Relaxed structures: Fd-3m Si(110) on F-43m ZnS(110)

1 cell of Si(110) on 1 of ZnS(110), with [1-10] along [1-10]; the film is strained by −1.1% and −1.1% in the plane and +0.7% along its normal. The learned potential PET-MAD placed the film on the substrate, for up to three pairs of terminations. DFT then relaxed up to 6 Å on each side of the interface, with the rest of the substrate held and the rest of the film rigid, and the same atoms of each slab alone.

The strained slab of Fd-3m Si(110) alone (H2Si24), relaxed in r2SCAN+rVV10:
26
Lattice="3.7975 0 0 0 5.3705 0 0 0 35.84" pbc="T T F"
Si 3.786 3.843 6.566
Si 1.887 2.701 7.286
Si 3.787 4.94 8.688
Si 1.888 0.926 8.76
Si 1.888 2.285 10.699
Si 3.787 3.651 10.665
Si 1.889 0.942 12.625
Si 3.785 4.957 12.625
Si 1.887 2.272 14.559
Si 3.787 3.627 14.559
Si 1.889 0.942 16.494
Si 3.785 4.957 16.493
Si 1.887 2.272 18.428
Si 3.787 3.627 18.428
Si 1.889 0.942 20.362
Si 3.785 4.957 20.362
Si 1.887 2.272 22.296
Si 3.787 3.627 22.297
Si 1.892 0.942 24.223
Si 3.79 4.961 24.222
Si 1.894 2.279 26.147
Si 3.793 3.636 26.153
Si 1.895 0.947 28.069
Si 3.793 4.974 28.072
H 1.895 1.837 29.271
H 3.797 4.082 29.272
